Relaxed structures from a DFT study of interstitial C at the metastable form of the coincidence interface of NiAl(110) with N-terminated wurtzite AlN(000-1)

They can include metastable forms and reference structures, such as a clean host or a free molecule. Learned potentials proposed many of the starting structures, and made any amorphous part.

A slab (Al98N44Ni54, net moment 4.8 μB), relaxed in r2SCAN with the first 38 atoms held:
196
Lattice="0 8.0993 0 -11.4542 0 0 0 0 35.63" pbc="T T F"
N -9.821 0.411 13.834
N -4.625 1.876 13.835
N -7.736 2.589 13.781
N -10.871 3.323 13.76
N -2.55 4.084 13.802
N -5.661 4.83 13.828
N -8.753 5.549 13.825
N -0.423 6.28 13.809
N -3.589 7.029 13.772
N -6.723 7.764 13.758
N -1.492 1.144 13.863
Al -2.197 5.852 14.303
Al -3.248 0.661 14.429
Al -6.376 1.395 14.372
Al -9.485 2.189 14.405
Al -10.5 5.042 14.375
Al -5.342 6.616 14.374
Al -1.157 2.929 14.454
Al -4.289 3.638 14.496
Al -7.391 4.315 14.469
Al -8.442 7.317 14.474
Al -0.1 8.026 14.504
Ni -9.312 3.598 16.742
Ni -6.408 7.71 16.663
Ni -3.569 7.716 16.778
Al -7.868 1.613 16.922
Al -4.984 1.639 16.898
Al -2.144 1.629 16.937
Ni -6.478 3.649 16.888
Ni -0.73 3.635 16.87
Ni -3.63 3.664 16.94
Ni -9.245 7.667 16.92
Al -10.753 1.602 16.951
Al -10.72 5.675 17.004
Al -7.865 5.667 16.959
Al -5.024 5.658 16.972
Al -2.141 5.668 17.018
Ni -0.677 7.699 16.954
N -6.364 1.457 6.51
N -1.16 2.929 6.543
N -7.405 4.399 6.498
N -0.121 8.088 6.544
N -3.241 0.716 6.625
N -9.486 2.198 6.629
N -4.279 3.671 6.625
N -10.533 5.148 6.63
N -2.2 5.87 6.552
N -5.321 6.619 6.635
N -8.452 7.341 6.625
Al -1.447 1.185 6.923
Al -7.678 2.655 6.894
Al -2.478 4.123 6.928
Al -5.724 4.831 6.948
Al -8.73 5.528 6.944
Al -0.499 6.359 6.934
Al -9.875 0.412 6.967
Al -4.677 1.882 6.953
Al -10.921 3.362 6.971
Al -3.527 7.011 6.974
Al -6.692 7.859 6.961
N -9.814 0.409 8.9
N -1.504 1.13 8.895
N -4.603 1.883 8.896
N -7.751 2.611 8.889
N -10.852 3.351 8.912
N -2.549 4.084 8.903
N -5.642 4.822 8.891
N -8.794 5.57 8.89
N -0.436 6.286 8.911
N -3.588 7.048 8.918
N -6.706 7.749 8.906
Al -3.235 0.707 9.441
Al -6.366 1.434 9.377
Al -9.475 2.165 9.43
Al -1.17 2.896 9.39
Al -4.277 3.639 9.436
Al -7.407 4.372 9.38
Al -10.525 5.114 9.438
Al -2.193 5.843 9.392
Al -5.326 6.576 9.432
Al -8.455 7.318 9.434
Al -0.12 8.056 9.405
N -6.361 1.449 11.324
N -9.49 2.177 11.346
N -1.169 2.919 11.332
N -7.405 4.396 11.329
N -2.198 5.869 11.348
N -5.332 6.598 11.348
N -8.463 7.338 11.348
N -3.243 0.725 11.366
N -4.295 3.658 11.356
N -10.519 5.129 11.361
N -0.121 8.085 11.35
Al -6.714 7.791 11.845
Al -9.833 0.426 11.904
Al -1.493 1.17 11.911
Al -4.626 1.903 11.894
Al -7.742 2.632 11.852
Al -10.876 3.36 11.854
Al -2.545 4.101 11.873
Al -5.668 4.841 11.896
Al -8.77 5.577 11.894
Al -0.443 6.322 11.872
Al -3.583 7.057 11.852
Al -10.716 3.633 18.892
Al -7.886 3.632 18.89
Al -5.026 3.645 18.93
Al -2.144 3.646 18.926
Al -10.715 7.691 18.94
Al -7.833 7.693 18.891
Al -5.023 7.704 18.854
Al -2.169 7.701 18.913
Ni -9.284 1.591 18.953
Ni -6.434 1.635 18.952
Ni -3.597 1.637 18.979
Ni -0.718 1.614 18.978
Ni -9.267 5.665 18.99
Ni -6.448 5.654 18.996
Ni -3.607 5.677 18.971
Ni -0.698 5.671 18.974
Ni -9.292 3.641 20.931
Ni -0.702 3.642 20.935
Ni -6.436 7.694 20.931
Ni -3.597 7.7 20.934
Al -10.721 1.618 20.966
Al -7.865 1.616 20.971
Al -5.019 1.618 20.974
Al -2.151 1.619 20.973
Ni -6.448 3.644 20.965
Ni -3.587 3.646 20.967
Al -10.725 5.667 20.976
Al -7.866 5.668 20.99
Al -5.011 5.673 20.982
Al -2.149 5.673 20.971
Ni -9.28 7.692 20.966
Ni -0.712 7.696 20.962
Ni -9.293 1.613 22.992
Ni -6.444 1.629 22.995
Ni -3.594 1.62 22.988
Ni -0.699 1.612 22.975
Al -10.719 3.644 22.983
Al -7.883 3.641 22.993
Al -5.021 3.643 22.995
Al -2.132 3.644 22.971
Ni -9.298 5.677 22.997
Ni -6.439 5.655 22.992
Ni -3.581 5.664 22.993
Ni -0.709 5.676 22.986
Al -10.718 7.694 22.99
Al -7.855 7.696 23.007
Al -5.026 7.694 22.998
Al -2.156 7.694 22.982
Al -10.713 1.619 25.002
Al -7.866 1.617 25.017
Al -5.036 1.618 25.027
Al -2.147 1.616 24.963
Ni -6.477 3.647 25.045
Ni -3.571 3.641 24.988
Ni -0.693 3.638 25.008
Al -10.738 5.668 24.996
Al -7.861 5.672 24.998
Al -5.013 5.675 25.009
Al -2.138 5.675 24.996
Ni -3.606 7.699 25.029
Ni -0.684 7.699 25.011
Ni -9.282 3.646 25.069
Ni -9.279 7.689 25.066
Ni -6.463 7.697 25.102
Ni -0.729 1.621 26.94
Ni -9.316 5.678 26.931
Ni -9.295 1.603 26.992
Ni -3.548 1.603 26.974
Al -4.974 3.643 26.975
Al -2.149 3.655 26.991
Ni -6.432 5.661 26.988
Ni -3.571 5.7 27.007
Ni -0.695 5.674 27.019
Al -2.128 7.692 26.981
Ni -6.495 1.643 27.055
Al -10.703 3.638 27.088
Al -10.686 7.697 27.103
Al -5.066 7.713 27.122
Al -7.915 3.635 27.212
Al -7.881 7.674 27.229
Ni -6.204 3.698 28.898
Ni -3.537 3.669 28.924
Ni -0.793 3.664 28.905
Ni -7.956 5.494 28.852
Ni -3.499 7.705 28.907
Ni -0.782 7.689 28.912
Al -10.839 1.626 28.962
Al -4.943 1.632 29.035
Al -10.634 5.661 29.017
Al -5.018 5.731 29.072
Al -2.14 5.679 29.148
Al -2.144 1.633 29.151

A slab (Al98CN44Ni54, net moment 2.8 μB), relaxed in r2SCAN with the first 38 atoms held:
197
Lattice="0 8.0993 0 -11.4542 0 0 0 0 35.63" pbc="T T F"
N -9.821 0.411 13.834
N -4.625 1.876 13.835
N -7.736 2.589 13.781
N -10.871 3.323 13.76
N -2.55 4.084 13.802
N -5.661 4.83 13.828
N -8.753 5.549 13.825
N -0.423 6.28 13.809
N -3.589 7.029 13.772
N -6.723 7.764 13.758
N -1.492 1.144 13.863
Al -2.197 5.852 14.303
Al -3.248 0.661 14.429
Al -6.376 1.395 14.372
Al -9.485 2.189 14.405
Al -10.5 5.042 14.375
Al -5.342 6.616 14.374
Al -1.157 2.929 14.454
Al -4.289 3.638 14.496
Al -7.391 4.315 14.469
Al -8.442 7.317 14.474
Al -0.1 8.026 14.504
Ni -9.312 3.598 16.742
Ni -6.408 7.71 16.663
Ni -3.569 7.716 16.778
Al -7.868 1.613 16.922
Al -4.984 1.639 16.898
Al -2.144 1.629 16.937
Ni -6.478 3.649 16.888
Ni -0.73 3.635 16.87
Ni -3.63 3.664 16.94
Ni -9.245 7.667 16.92
Al -10.753 1.602 16.951
Al -10.72 5.675 17.004
Al -7.865 5.667 16.959
Al -5.024 5.658 16.972
Al -2.141 5.668 17.018
Ni -0.677 7.699 16.954
C -8.857 3.243 6.005
N -9.614 2.298 6.173
N -7.954 4.091 6.153
N -6.266 1.377 6.474
N -1.236 2.918 6.527
N -4.289 3.615 6.515
N -10.62 5.179 6.537
N -5.349 6.596 6.519
N -8.442 7.375 6.528
N -0.11 0.018 6.554
N -3.212 0.696 6.636
N -2.242 5.871 6.658
Al -9.825 0.379 6.877
Al -1.449 1.191 6.943
Al -4.603 1.894 6.926
Al -2.579 4.046 6.933
Al -8.961 5.708 6.922
Al -0.457 6.37 6.947
Al -6.695 7.767 6.89
Al -11.102 3.529 6.984
Al -5.368 4.913 6.981
Al -3.658 7.05 6.97
Al -7.27 2.571 7.18
N -9.818 0.461 8.827
N -5.703 4.785 8.848
N -8.765 5.544 8.846
N -1.509 1.138 8.907
N -4.591 1.852 8.919
N -7.722 2.628 8.928
N -10.859 3.338 8.878
N -2.539 4.11 8.917
N -0.461 6.316 8.922
N -3.573 7.026 8.923
N -6.702 7.763 8.921
Al -8.45 7.333 9.349
Al -9.497 2.174 9.436
Al -1.175 2.901 9.4
Al -4.278 3.617 9.4
Al -10.527 5.117 9.377
Al -2.191 5.852 9.447
Al -5.345 6.576 9.378
Al -0.112 8.083 9.394
Al -3.229 0.687 9.453
Al -6.313 1.379 9.458
Al -7.42 4.408 9.47
N -9.484 2.184 11.338
N -1.168 2.919 11.337
N -4.298 3.66 11.339
N -10.52 5.129 11.328
N -5.333 6.586 11.323
N -8.476 7.34 11.311
N -0.111 8.093 11.345
N -3.238 0.719 11.377
N -6.361 1.448 11.361
N -7.408 4.399 11.362
N -2.196 5.871 11.377
Al -6.723 7.773 11.831
Al -9.827 0.426 11.9
Al -1.489 1.167 11.912
Al -4.616 1.905 11.898
Al -7.742 2.631 11.875
Al -10.877 3.368 11.851
Al -2.548 4.1 11.873
Al -5.658 4.841 11.904
Al -8.785 5.592 11.892
Al -0.435 6.326 11.865
Al -3.591 7.053 11.854
Al -10.716 3.633 18.892
Al -7.886 3.632 18.89
Al -5.026 3.645 18.93
Al -2.144 3.646 18.926
Al -10.715 7.69 18.94
Al -7.833 7.693 18.891
Al -5.023 7.704 18.854
Al -2.169 7.701 18.913
Ni -9.284 1.591 18.953
Ni -6.434 1.635 18.952
Ni -3.597 1.637 18.979
Ni -0.718 1.614 18.978
Ni -9.267 5.665 18.99
Ni -6.448 5.654 18.996
Ni -3.607 5.677 18.97
Ni -0.698 5.671 18.974
Ni -9.292 3.64 20.931
Ni -0.702 3.642 20.936
Ni -6.436 7.693 20.931
Ni -3.597 7.699 20.934
Al -10.721 1.618 20.966
Al -7.865 1.616 20.971
Al -5.019 1.618 20.974
Al -2.151 1.619 20.973
Ni -6.448 3.644 20.965
Ni -3.587 3.645 20.967
Al -10.725 5.666 20.976
Al -7.866 5.668 20.99
Al -5.011 5.673 20.982
Al -2.149 5.672 20.971
Ni -9.28 7.692 20.966
Ni -0.712 7.696 20.962
Ni -9.292 1.613 22.992
Ni -6.444 1.629 22.995
Ni -3.594 1.62 22.988
Ni -0.699 1.611 22.975
Al -10.719 3.643 22.983
Al -7.883 3.641 22.993
Al -5.021 3.643 22.995
Al -2.132 3.643 22.971
Ni -9.298 5.677 22.997
Ni -6.439 5.655 22.992
Ni -3.581 5.664 22.993
Ni -0.709 5.676 22.986
Al -10.718 7.694 22.99
Al -7.855 7.696 23.007
Al -5.026 7.693 22.998
Al -2.156 7.693 22.982
Al -10.713 1.619 25.002
Al -7.866 1.616 25.017
Al -5.036 1.618 25.027
Al -2.146 1.615 24.963
Ni -6.477 3.647 25.045
Ni -3.571 3.641 24.988
Ni -0.693 3.638 25.008
Al -10.738 5.668 24.996
Al -7.861 5.672 24.998
Al -5.013 5.674 25.009
Al -2.138 5.674 24.996
Ni -3.606 7.699 25.029
Ni -0.684 7.698 25.011
Ni -9.282 3.646 25.069
Ni -9.279 7.689 25.066
Ni -6.463 7.697 25.102
Ni -0.729 1.621 26.94
Ni -9.316 5.678 26.931
Ni -9.295 1.602 26.992
Ni -3.548 1.603 26.974
Al -4.974 3.643 26.975
Al -2.149 3.655 26.991
Ni -6.432 5.661 26.988
Ni -3.571 5.699 27.007
Ni -0.695 5.674 27.018
Al -2.128 7.692 26.981
Ni -6.495 1.643 27.055
Al -10.702 3.638 27.088
Al -10.686 7.697 27.103
Al -5.066 7.713 27.122
Al -7.915 3.634 27.212
Al -7.881 7.674 27.229
Ni -6.204 3.698 28.897
Ni -3.537 3.669 28.924
Ni -0.793 3.664 28.905
Ni -7.956 5.494 28.852
Ni -3.498 7.705 28.907
Ni -0.782 7.689 28.912
Al -10.839 1.626 28.962
Al -4.943 1.632 29.035
Al -10.634 5.661 29.016
Al -5.018 5.731 29.072
Al -2.14 5.679 29.148
Al -2.144 1.633 29.151

A slab (Al98CN44Ni54, net moment 6.8 μB), relaxed in r2SCAN with the first 38 atoms held:
197
Lattice="0 8.0993 0 -11.4542 0 0 0 0 35.63" pbc="T T F"
N -9.821 0.411 13.834
N -4.625 1.876 13.835
N -7.736 2.589 13.781
N -10.871 3.323 13.76
N -2.55 4.084 13.802
N -5.661 4.83 13.828
N -8.753 5.549 13.825
N -0.423 6.28 13.809
N -3.589 7.029 13.772
N -6.723 7.764 13.758
N -1.492 1.144 13.863
Al -2.197 5.852 14.303
Al -3.248 0.661 14.429
Al -6.376 1.395 14.372
Al -9.485 2.189 14.405
Al -10.5 5.042 14.375
Al -5.342 6.616 14.374
Al -1.157 2.929 14.454
Al -4.289 3.638 14.496
Al -7.391 4.315 14.469
Al -8.442 7.317 14.474
Al -0.1 8.026 14.504
Ni -9.312 3.598 16.742
Ni -6.408 7.71 16.663
Ni -3.569 7.716 16.778
Al -7.868 1.613 16.922
Al -4.984 1.639 16.898
Al -2.144 1.629 16.937
Ni -6.478 3.649 16.888
Ni -0.73 3.635 16.87
Ni -3.63 3.664 16.94
Ni -9.245 7.667 16.92
Al -10.753 1.602 16.951
Al -10.72 5.675 17.004
Al -7.865 5.667 16.959
Al -5.024 5.658 16.972
Al -2.141 5.668 17.018
Ni -0.677 7.699 16.954
N -6.366 1.45 6.546
N -4.283 3.671 6.541
N -10.532 5.139 6.515
N -0.119 8.079 6.5
N -3.243 0.728 6.624
N -9.49 2.199 6.629
N -1.165 2.924 6.631
N -7.407 4.399 6.618
N -2.197 5.879 6.639
N -5.324 6.611 6.552
N -8.446 7.353 6.626
Al -9.89 0.412 6.948
Al -1.443 1.11 6.947
Al -4.662 1.942 6.921
Al -5.611 4.865 6.919
Al -0.391 6.337 6.904
Al -6.646 7.802 6.928
Al -7.696 2.593 6.961
Al -10.859 3.439 6.965
Al -2.587 4.093 6.974
Al -8.842 5.564 6.952
Al -3.63 7.045 6.976
N -9.813 0.405 8.892
N -1.506 1.153 8.892
N -4.601 1.864 8.894
N -7.755 2.628 8.901
N -10.869 3.333 8.91
N -2.522 4.093 8.912
N -5.671 4.809 8.892
N -8.77 5.562 8.896
N -0.459 6.295 8.902
N -3.558 7.034 8.92
N -6.716 7.764 8.903
Al -3.238 0.702 9.441
Al -6.358 1.427 9.38
Al -9.488 2.158 9.433
Al -1.162 2.898 9.439
Al -4.287 3.632 9.395
Al -7.402 4.382 9.434
Al -10.53 5.114 9.389
Al -2.183 5.85 9.442
Al -5.333 6.575 9.38
Al -8.447 7.32 9.43
Al -0.121 8.058 9.394
N -6.363 1.452 11.326
N -9.49 2.177 11.346
N -4.291 3.659 11.337
N -10.521 5.129 11.338
N -5.331 6.599 11.325
N -8.465 7.338 11.348
N -0.123 8.087 11.344
N -3.239 0.723 11.365
N -1.17 2.917 11.353
N -7.407 4.394 11.354
N -2.197 5.866 11.37
Al -6.712 7.788 11.837
Al -9.833 0.425 11.903
Al -1.494 1.164 11.92
Al -4.625 1.906 11.886
Al -7.742 2.629 11.862
Al -10.872 3.365 11.854
Al -2.551 4.099 11.882
Al -5.661 4.844 11.888
Al -8.776 5.579 11.894
Al -0.437 6.321 11.871
Al -3.59 7.057 11.851
Al -10.716 3.631 18.891
Al -7.886 3.63 18.89
Al -5.026 3.645 18.928
Al -2.144 3.645 18.924
Al -10.714 7.69 18.941
Al -7.835 7.693 18.893
Al -5.024 7.705 18.856
Al -2.168 7.702 18.913
Ni -9.285 1.59 18.954
Ni -6.434 1.634 18.955
Ni -3.597 1.637 18.982
Ni -0.717 1.614 18.981
Ni -9.269 5.661 18.985
Ni -6.449 5.655 18.991
Ni -3.607 5.678 18.971
Ni -0.697 5.672 18.972
Ni -9.293 3.635 20.93
Ni -0.701 3.643 20.931
Ni -6.443 7.696 20.935
Ni -3.596 7.702 20.938
Al -10.721 1.617 20.971
Al -7.868 1.615 20.974
Al -5.022 1.618 20.978
Al -2.147 1.619 20.976
Ni -6.45 3.644 20.96
Ni -3.588 3.646 20.965
Al -10.724 5.667 20.974
Al -7.87 5.669 20.985
Al -5.013 5.676 20.976
Al -2.147 5.674 20.967
Ni -9.282 7.691 20.972
Ni -0.707 7.696 20.965
Ni -9.297 1.639 23.009
Ni -6.454 1.631 23.004
Ni -3.589 1.616 22.985
Ni -0.693 1.609 22.986
Al -7.882 3.649 22.987
Al -5.017 3.643 22.989
Al -2.13 3.645 22.966
Al -10.727 3.651 22.982
Ni -9.301 5.68 22.994
Ni -6.442 5.657 22.976
Ni -3.579 5.672 22.982
Ni -0.707 5.681 22.978
Al -10.712 7.699 23.004
Al -7.864 7.702 23.016
Al -5.035 7.697 22.998
Al -2.144 7.696 22.991
Al -10.719 1.622 25.016
Al -7.876 1.629 25.032
Al -5.033 1.616 25.017
Al -2.141 1.612 24.966
Ni -6.465 3.639 25.029
Ni -3.557 3.638 24.978
Ni -0.705 3.643 25.011
Al -10.745 5.676 24.996
Al -7.857 5.675 24.983
Al -5.007 5.678 24.981
Al -2.142 5.681 24.989
Ni -3.609 7.702 25.015
Ni -0.652 7.697 25.048
Ni -9.293 3.661 25.054
Ni -9.28 7.71 25.106
Ni -6.496 7.706 25.125
Ni -9.297 5.56 26.895
Ni -6.395 5.656 26.928
Ni -9.322 1.644 26.993
Ni -6.477 1.646 27.044
Ni -3.55 1.606 26.969
Ni -0.73 1.606 26.966
Al -4.969 3.643 26.959
Al -2.157 3.656 26.989
Ni -3.591 5.702 27.004
Ni -0.73 5.689 27.011
Al -2.149 7.692 26.965
Al -10.733 3.643 27.09
Al -5.065 7.716 27.104
Al -7.885 3.618 27.223
Al -10.625 7.674 27.217
Al -7.882 7.736 27.348
C -9.161 6.612 28.514
Ni -7.706 5.584 28.849
Ni -6.165 3.658 28.896
Ni -3.546 3.68 28.919
Ni -0.825 3.708 28.926
Ni -3.527 7.721 28.902
Ni -0.879 7.746 28.909
Al -4.953 1.607 29.038
Al -10.885 1.698 28.986
Al -10.832 5.695 29.101
Al -5.056 5.746 29.072
Al -2.182 1.669 29.168
Al -2.198 5.705 29.164

A slab (Al98CN44Ni54, net moment 6.8 μB), relaxed in r2SCAN with the first 38 atoms held:
197
Lattice="0 8.0993 0 -11.4542 0 0 0 0 35.63" pbc="T T F"
N -9.821 0.411 13.834
N -4.625 1.876 13.835
N -7.736 2.589 13.781
N -10.871 3.323 13.76
N -2.55 4.084 13.802
N -5.661 4.83 13.828
N -8.753 5.549 13.825
N -0.423 6.28 13.809
N -3.589 7.029 13.772
N -6.723 7.764 13.758
N -1.492 1.144 13.863
Al -2.197 5.852 14.303
Al -3.248 0.661 14.429
Al -6.376 1.395 14.372
Al -9.485 2.189 14.405
Al -10.5 5.042 14.375
Al -5.342 6.616 14.374
Al -1.157 2.929 14.454
Al -4.289 3.638 14.496
Al -7.391 4.315 14.469
Al -8.442 7.317 14.474
Al -0.1 8.026 14.504
Ni -9.312 3.598 16.742
Ni -6.408 7.71 16.663
Ni -3.569 7.716 16.778
Al -7.868 1.613 16.922
Al -4.984 1.639 16.898
Al -2.144 1.629 16.937
Ni -6.478 3.649 16.888
Ni -0.73 3.635 16.87
Ni -3.63 3.664 16.94
Ni -9.245 7.667 16.92
Al -10.753 1.602 16.951
Al -10.72 5.675 17.004
Al -7.865 5.667 16.959
Al -5.024 5.658 16.972
Al -2.141 5.668 17.018
Ni -0.677 7.699 16.954
N -6.366 1.45 6.546
N -4.283 3.671 6.541
N -10.532 5.139 6.515
N -0.119 8.079 6.5
N -3.243 0.728 6.624
N -9.49 2.199 6.629
N -1.164 2.924 6.631
N -7.407 4.399 6.618
N -2.197 5.879 6.639
N -5.324 6.611 6.552
N -8.446 7.353 6.626
Al -9.89 0.412 6.948
Al -1.443 1.11 6.947
Al -4.662 1.942 6.921
Al -5.611 4.864 6.919
Al -0.391 6.337 6.904
Al -6.646 7.802 6.928
Al -7.696 2.593 6.961
Al -10.859 3.439 6.965
Al -2.587 4.093 6.974
Al -8.841 5.564 6.952
Al -3.629 7.045 6.976
N -9.813 0.405 8.892
N -1.506 1.153 8.892
N -4.601 1.864 8.894
N -7.755 2.628 8.901
N -10.869 3.333 8.91
N -2.522 4.093 8.912
N -5.671 4.809 8.892
N -8.77 5.562 8.896
N -0.459 6.295 8.902
N -3.558 7.034 8.92
N -6.716 7.764 8.903
Al -3.238 0.702 9.441
Al -6.358 1.428 9.38
Al -9.488 2.158 9.433
Al -1.162 2.898 9.439
Al -4.287 3.633 9.395
Al -7.402 4.382 9.434
Al -10.53 5.114 9.389
Al -2.183 5.85 9.442
Al -5.333 6.575 9.38
Al -8.447 7.32 9.43
Al -0.121 8.058 9.394
N -6.363 1.452 11.326
N -9.49 2.177 11.346
N -4.291 3.659 11.337
N -10.521 5.129 11.338
N -5.331 6.599 11.326
N -8.465 7.338 11.348
N -0.123 8.087 11.344
N -3.239 0.724 11.365
N -1.17 2.917 11.353
N -7.407 4.394 11.354
N -2.197 5.866 11.37
Al -6.712 7.788 11.837
Al -9.833 0.425 11.903
Al -1.493 1.164 11.92
Al -4.625 1.907 11.886
Al -7.742 2.629 11.862
Al -10.872 3.365 11.854
Al -2.551 4.099 11.882
Al -5.661 4.844 11.888
Al -8.776 5.579 11.894
Al -0.437 6.321 11.871
Al -3.59 7.057 11.851
Ni -9.285 1.59 18.945
Ni -6.433 1.635 18.943
Al -10.714 3.634 18.892
Al -7.886 3.633 18.891
Al -5.028 3.647 18.93
Al -2.144 3.647 18.924
Al -10.715 7.689 18.94
Al -7.833 7.692 18.893
Al -5.023 7.704 18.856
Al -2.169 7.7 18.911
Ni -3.598 1.638 18.974
Ni -0.717 1.615 18.973
Ni -9.266 5.665 18.995
Ni -6.45 5.657 19.002
Ni -3.608 5.677 18.975
Ni -0.697 5.672 18.978
Ni -9.291 3.637 20.935
Ni -0.7 3.645 20.934
Ni -6.437 7.7 20.94
Ni -3.594 7.697 20.936
Al -10.724 1.617 20.959
Al -7.867 1.616 20.959
Al -5.016 1.619 20.965
Al -2.15 1.619 20.962
Ni -6.451 3.644 20.966
Ni -3.586 3.649 20.963
Al -10.722 5.666 20.985
Al -7.868 5.669 21.003
Al -5.015 5.674 20.99
Al -2.147 5.672 20.977
Ni -9.283 7.692 20.97
Ni -0.71 7.693 20.962
Ni -9.299 1.614 22.973
Ni -6.443 1.616 22.973
Ni -3.58 1.618 22.972
Ni -0.71 1.612 22.962
Al -10.724 3.646 22.981
Al -7.885 3.64 22.99
Al -5.016 3.64 22.986
Al -2.132 3.646 22.971
Ni -6.439 5.65 23.024
Ni -9.3 5.681 23.03
Ni -3.581 5.661 23
Ni -0.701 5.674 23.002
Al -10.724 7.691 22.991
Al -7.858 7.69 23.008
Al -5.019 7.688 22.994
Al -2.151 7.689 22.985
Al -10.743 1.616 24.974
Al -7.872 1.605 24.994
Al -5.009 1.618 24.993
Al -2.148 1.619 24.962
Ni -6.465 3.624 25.013
Ni -0.695 3.649 25.013
Ni -3.577 3.655 24.986
Al -10.712 5.665 25.045
Al -7.856 5.669 25.029
Al -5.031 5.677 25.038
Al -2.136 5.676 24.999
Ni -3.598 7.691 25.028
Ni -0.685 7.685 25.021
Ni -9.294 3.641 25.053
Ni -9.297 7.692 25.058
Ni -6.443 7.692 25.083
Ni -9.389 1.581 26.94
Ni -0.737 1.613 26.943
Ni -3.554 1.627 26.975
Ni -6.402 1.665 26.98
Al -4.989 3.683 26.976
Al -2.158 3.663 26.99
Ni -9.188 5.557 27.048
Ni -3.569 5.717 27
Ni -0.698 5.681 27.024
Al -2.132 7.704 26.988
Al -7.924 3.455 27.122
Al -10.726 3.638 27.094
Ni -6.517 5.763 27.134
Al -10.654 7.641 27.15
Al -5.051 7.736 27.135
Al -7.876 7.815 27.148
C -7.758 5.005 28.423
Ni -3.566 3.711 28.922
Ni -0.822 3.678 28.915
Ni -6.286 3.915 28.896
Ni -0.798 7.729 28.92
Ni -3.495 7.767 28.925
Al -10.847 1.647 28.962
Al -4.972 1.722 29.02
Al -10.817 5.663 29.121
Al -4.872 5.791 29.128
Ni -8.523 6.441 29.114
Al -2.16 1.673 29.155
Al -2.142 5.714 29.164
